Relaxed structures: P-6m2 TaN(10-10) on Pm-3m TiIr3(100)

9 cells of TaN(10-10) on 5 of TiIr3(100), with [1-210] along [012]; the film is strained by −0.6% and −2.3% in the plane and +0.8% along its normal. The learned potential PET-MAD placed the film on the substrate, for up to three pairs of terminations. DFT then relaxed up to 6 Å on each side of the interface, with the rest of the substrate held and the rest of the film rigid, and the same atoms of each slab alone.

The interface (45 Ir, 45 N, 45 Ta and 15 Ti atoms), relaxed in r2SCAN+rVV10:
150
Lattice="3.8408 7.6816 0 -7.6816 3.8408 0 0 0 35.84" pbc="T T F"
Ir -3.838 1.923 6.756
Ir 0.002 1.923 6.756
Ir -5.755 3.839 6.756
Ir -1.914 3.839 6.756
Ir -3.838 5.763 6.756
Ir 0.002 5.763 6.756
Ir -5.755 7.68 6.756
Ir -1.914 7.68 6.756
Ir 1.926 7.68 6.756
Ir -3.838 9.604 6.756
Ir -1.92 1.919 8.561
Ti -7.679 3.843 8.583
Ti -3.838 3.843 8.583
Ti 0.002 3.843 8.583
Ir -5.761 5.76 8.561
Ir -1.92 5.76 8.561
Ir 1.921 5.76 8.561
Ti -3.838 7.684 8.583
Ti 0.002 7.684 8.583
Ir -1.92 9.601 8.561
Ir -3.839 1.92 10.506
Ir 0.002 1.92 10.506
Ir -5.761 3.841 10.507
Ir -1.92 3.841 10.507
Ir 1.921 3.841 10.507
Ir -3.839 5.761 10.506
Ir 0.002 5.761 10.506
Ir -1.92 7.682 10.507
Ir 1.921 7.682 10.507
Ir -3.839 9.602 10.506
Ir -1.918 1.936 12.412
Ti -3.837 3.834 12.377
Ti -0.005 3.848 12.386
Ti -7.674 3.852 12.394
Ir -1.921 5.739 12.413
Ir -5.765 5.768 12.415
Ir 1.919 5.765 12.417
Ti -3.847 7.671 12.4
Ti 0.005 7.676 12.376
Ir -1.917 9.591 12.406
Ir -1.94 7.625 14.321
Ir 1.945 7.722 14.326
Ir -3.83 9.608 14.349
Ir 0.02 1.946 14.366
Ir -5.74 3.83 14.38
Ir -1.923 3.84 14.359
Ir 1.888 3.871 14.399
Ir -3.872 5.736 14.354
Ir 0.023 5.805 14.412
Ir -0.006 9.555 14.36
Ti -7.508 3.848 16.113
Ti -3.983 7.678 16.067
Ti -3.852 3.682 16.205
Ti -0.045 3.989 16.201
Ti -0.017 7.662 16.237
Ir -1.935 9.476 16.213
Ir -1.873 1.904 16.271
Ir -5.78 5.781 16.347
Ir -2.02 5.76 16.277
Ir 2.038 5.939 16.312
N -1.368 8.392 18.032
N -6.572 4.507 18.056
N -5.18 7 18.082
N 1.116 6.97 18.057
N -4.03 9.582 18.06
N -1.41 1.909 18.229
N -3.957 3.271 18.194
N -0.106 4.4 18.193
N -2.665 5.769 18.207
Ta -0.768 6.373 18.848
Ta 0.521 8.991 18.843
Ta -2.043 10.269 18.815
Ta 0.518 2.532 18.882
Ta -2.035 3.838 18.872
Ta -4.597 5.131 18.883
Ta 1.782 5.075 18.861
Ta -3.287 7.69 18.868
Ta 3.029 7.656 18.856
N -3.341 10.879 20.547
N -0.769 3.189 20.597
N -3.313 4.477 20.594
N 0.516 5.748 20.573
N -5.886 5.751 20.58
N -2.03 7.046 20.569
N -4.596 8.31 20.564
N 1.783 8.307 20.565
N -0.769 9.603 20.563
Ta -0.129 1.269 21.429
Ta -2.688 2.553 21.434
Ta -5.246 3.836 21.426
Ta 1.156 3.826 21.434
Ta -1.4 5.115 21.437
Ta -3.959 6.397 21.43
Ta 2.434 6.39 21.425
Ta -0.124 7.677 21.424
Ta -2.684 8.963 21.419
N -1.405 1.914 23.133
N -3.965 3.194 23.133
N -6.526 4.474 23.133
N -0.124 4.474 23.133
N -2.685 5.755 23.133
N -5.245 7.035 23.133
N 1.156 7.035 23.133
N -1.404 8.315 23.133
N -3.965 9.595 23.133
Ta 0.515 2.553 23.992
Ta -2.046 3.833 23.992
Ta -4.606 5.113 23.992
Ta 1.795 5.113 23.992
Ta -0.765 6.393 23.992
Ta -3.326 7.674 23.992
Ta 3.076 7.674 23.992
Ta 0.515 8.954 23.992
Ta -2.045 10.234 23.992
N -0.766 3.191 25.682
N -3.327 4.472 25.682
N -5.887 5.752 25.682
N 0.514 5.752 25.682
N -2.047 7.032 25.682
N -4.607 8.312 25.682
N 1.794 8.312 25.682
N -0.766 9.593 25.682
N -3.327 10.873 25.682
Ta -0.123 1.271 26.54
Ta -2.683 2.551 26.54
Ta -5.244 3.831 26.54
Ta 1.157 3.831 26.54
Ta -1.403 5.112 26.54
Ta -3.964 6.392 26.54
Ta 2.438 6.392 26.54
Ta -0.123 7.672 26.54
Ta -2.683 8.952 26.54
N -1.403 1.914 28.227
N -3.963 3.194 28.227
N -6.524 4.475 28.227
N -0.123 4.475 28.227
N -2.683 5.755 28.227
N -5.244 7.035 28.227
N 1.158 7.035 28.227
N -1.403 8.316 28.227
N -3.963 9.596 28.227
Ta 0.517 2.555 29.096
Ta -2.043 3.835 29.096
Ta -4.604 5.115 29.096
Ta 1.798 5.115 29.096
Ta -0.763 6.396 29.096
Ta -3.323 7.676 29.096
Ta 3.078 7.676 29.096
Ta 0.517 8.956 29.096
Ta -2.043 10.236 29.096

The strained slab of P-6m2 TaN(10-10) alone (45 N and 45 Ta atoms), relaxed in r2SCAN+rVV10:
90
Lattice="3.8408 7.6816 0 -7.6816 3.8408 0 0 0 24" pbc="T T F"
N -1.417 1.908 6.549
N -3.978 3.188 6.549
N -6.539 4.468 6.549
N -0.137 4.468 6.549
N -2.698 5.749 6.549
N -5.258 7.029 6.549
N 1.143 7.029 6.549
N -1.418 8.309 6.549
N -3.978 9.589 6.549
Ta 0.503 2.548 7.168
Ta -2.058 3.828 7.168
Ta -4.618 5.109 7.168
Ta 1.783 5.109 7.168
Ta -0.777 6.389 7.168
Ta -3.338 7.669 7.168
Ta 3.063 7.669 7.168
Ta 0.503 8.949 7.168
Ta -2.058 10.23 7.168
N -0.778 3.188 8.93
N -3.338 4.468 8.93
N -5.899 5.749 8.93
N 0.503 5.749 8.93
N -2.058 7.029 8.93
N -4.619 8.309 8.93
N 1.783 8.309 8.93
N -0.778 9.589 8.93
N -3.338 10.87 8.93
Ta -0.138 1.268 9.78
Ta -2.698 2.548 9.78
Ta -5.259 3.829 9.78
Ta 1.143 3.828 9.78
Ta -1.418 5.109 9.78
Ta -3.978 6.389 9.78
Ta 2.423 6.389 9.78
Ta -0.138 7.669 9.78
Ta -2.698 8.95 9.78
N -1.418 1.909 11.49
N -3.978 3.189 11.49
N -6.539 4.469 11.49
N -0.137 4.469 11.49
N -2.698 5.75 11.49
N -5.258 7.03 11.49
N 1.143 7.03 11.49
N -1.418 8.31 11.49
N -3.978 9.59 11.49
Ta 0.502 2.547 12.348
Ta -2.059 3.828 12.348
Ta -4.619 5.108 12.348
Ta 1.782 5.108 12.348
Ta -0.778 6.388 12.348
Ta -3.339 7.669 12.348
Ta 3.062 7.669 12.348
Ta 0.502 8.949 12.348
Ta -2.059 10.229 12.348
N -0.779 3.186 14.038
N -3.34 4.467 14.038
N -5.9 5.747 14.038
N 0.501 5.747 14.038
N -2.06 7.027 14.038
N -4.62 8.307 14.038
N 1.781 8.307 14.038
N -0.779 9.588 14.038
N -3.34 10.868 14.038
Ta -0.136 1.266 14.896
Ta -2.696 2.546 14.896
Ta -5.257 3.826 14.896
Ta 1.144 3.826 14.896
Ta -1.416 5.107 14.896
Ta -3.977 6.387 14.896
Ta 2.425 6.387 14.896
Ta -0.136 7.667 14.896
Ta -2.697 8.947 14.896
N -1.416 1.909 16.584
N -3.977 3.189 16.584
N -6.537 4.47 16.584
N -0.136 4.47 16.584
N -2.696 5.75 16.584
N -5.257 7.03 16.584
N 1.145 7.03 16.584
N -1.416 8.31 16.584
N -3.976 9.591 16.584
Ta 0.504 2.55 17.452
Ta -2.056 3.83 17.452
Ta -4.617 5.11 17.452
Ta 1.785 5.11 17.452
Ta -0.776 6.391 17.452
Ta -3.336 7.671 17.452
Ta 3.065 7.671 17.452
Ta 0.504 8.951 17.452
Ta -2.056 10.231 17.452

The interface (45 Ir, 45 N, 45 Ta and 15 Ti atoms), relaxed in r2SCAN+rVV10:
150
Lattice="3.8408 7.6816 0 -7.6816 3.8408 0 0 0 35.84" pbc="T T F"
Ir -1.916 1.917 6.709
Ir -5.757 5.758 6.709
Ir -1.916 5.758 6.709
Ir 1.925 5.758 6.709
Ir -1.916 9.598 6.709
Ti -7.678 3.84 6.815
Ti -3.837 3.84 6.815
Ti 0.003 3.84 6.815
Ti -3.837 7.681 6.815
Ti 0.004 7.681 6.815
Ir 0.003 1.917 8.605
Ir -5.76 3.84 8.607
Ir -1.919 3.84 8.607
Ir -3.838 5.758 8.605
Ir 0.003 5.758 8.605
Ir -5.76 7.681 8.607
Ir -1.919 7.681 8.607
Ir 1.922 7.681 8.607
Ir -3.838 9.599 8.605
Ir 0.003 9.599 8.605
Ir -1.921 1.919 10.529
Ir -5.762 5.76 10.529
Ir -1.921 5.76 10.529
Ir 1.919 5.76 10.529
Ir -1.921 9.601 10.529
Ti -3.843 3.841 10.59
Ti -0.002 3.841 10.59
Ti -3.843 7.682 10.59
Ti -0.002 7.682 10.59
Ti 3.838 7.682 10.59
Ir -0.006 1.924 12.438
Ir -5.763 3.827 12.434
Ir 1.92 3.84 12.447
Ir -3.852 5.755 12.447
Ir 0.01 5.766 12.447
Ir 1.921 7.693 12.434
Ir -3.837 9.596 12.438
Ir -0.001 9.601 12.447
Ir -1.923 3.845 12.452
Ir -1.919 7.675 12.452
Ti -0.024 3.911 14.349
Ti -3.817 7.609 14.349
Ti 3.841 7.68 14.328
Ir -1.92 1.947 14.419
Ti -3.878 3.844 14.428
Ir -5.827 5.7 14.396
Ir -1.921 5.76 14.407
Ir 1.986 5.82 14.396
Ti 0.036 7.676 14.428
Ir -1.921 9.573 14.419
Ir 1.92 3.839 16.064
Ir 0 9.6 16.243
Ir -0.053 2.176 16.311
Ir -5.922 3.794 16.259
Ir -2.012 3.911 16.271
Ir -3.952 5.743 16.279
Ir 0.111 5.776 16.28
Ir -1.829 7.608 16.27
Ir 2.082 7.727 16.259
Ir -3.787 9.343 16.311
N 0.017 3.112 18.228
N -6.364 3.235 18.239
N -2.53 4.446 18.233
N 1.198 5.747 18.213
N -5.035 5.766 18.214
N -1.307 7.067 18.232
N 2.526 8.279 18.24
N -3.855 8.402 18.227
N 0.002 9.598 18.275
Ta -1.914 2.533 18.914
Ta -4.458 3.845 18.921
Ta -7.02 5.106 18.915
Ta -0.65 5.095 18.91
Ta -3.187 6.419 18.909
Ta 3.183 6.408 18.915
Ta -5.759 7.677 18.86
Ta 0.621 7.669 18.922
Ta -1.923 8.98 18.914
N -0.637 1.907 20.637
N -3.192 3.195 20.636
N -5.742 4.478 20.637
N 0.634 4.47 20.623
N -1.918 5.757 20.627
N -4.471 7.044 20.623
N 1.905 7.036 20.637
N -0.644 8.318 20.636
N -3.2 9.607 20.637
Ta -5.116 2.559 21.491
Ta -1.277 3.83 21.489
Ta -3.833 5.121 21.489
Ta 2.558 5.115 21.478
Ta -6.395 6.398 21.478
Ta -0.004 6.392 21.489
Ta -2.559 7.683 21.489
Ta 1.279 8.954 21.491
Ta -3.839 11.518 21.487
N 0.002 3.197 23.192
N -2.558 4.477 23.192
N -5.119 5.757 23.192
N 1.283 5.757 23.192
N -1.278 7.037 23.192
N -3.839 8.318 23.192
N 2.563 8.318 23.192
N 0.002 9.598 23.192
N -2.558 10.878 23.192
Ta -1.919 2.555 24.05
Ta -4.479 3.835 24.05
Ta -7.04 5.116 24.05
Ta -0.639 5.116 24.05
Ta -3.199 6.396 24.05
Ta -5.76 7.676 24.05
Ta 0.642 7.676 24.05
Ta -1.919 8.956 24.05
Ta -4.479 10.237 24.05
N -0.64 1.914 25.74
N -3.2 3.194 25.74
N -5.761 4.474 25.74
N 0.64 4.474 25.74
N -1.92 5.754 25.74
N -4.481 7.035 25.74
N 1.921 7.035 25.74
N -0.64 8.315 25.74
N -3.2 9.595 25.74
Ta -1.277 3.834 26.599
Ta -3.837 5.114 26.599
Ta -6.398 6.394 26.599
Ta 0.004 6.394 26.599
Ta -2.557 7.675 26.599
Ta -5.117 8.955 26.599
Ta 1.284 8.955 26.599
Ta -1.277 10.235 26.599
Ta -3.837 11.515 26.599
N 0.004 3.197 28.286
N -2.557 4.477 28.286
N -5.117 5.758 28.286
N 1.284 5.758 28.286
N -1.276 7.038 28.286
N -3.837 8.318 28.286
N 2.564 8.318 28.286
N 0.004 9.598 28.286
N -2.557 10.879 28.286
Ta -1.917 2.557 29.155
Ta -4.477 3.838 29.155
Ta -7.038 5.118 29.155
Ta -0.636 5.118 29.155
Ta -3.197 6.398 29.155
Ta -5.757 7.678 29.155
Ta 0.644 7.678 29.155
Ta -1.916 8.959 29.155
Ta -4.477 10.239 29.155
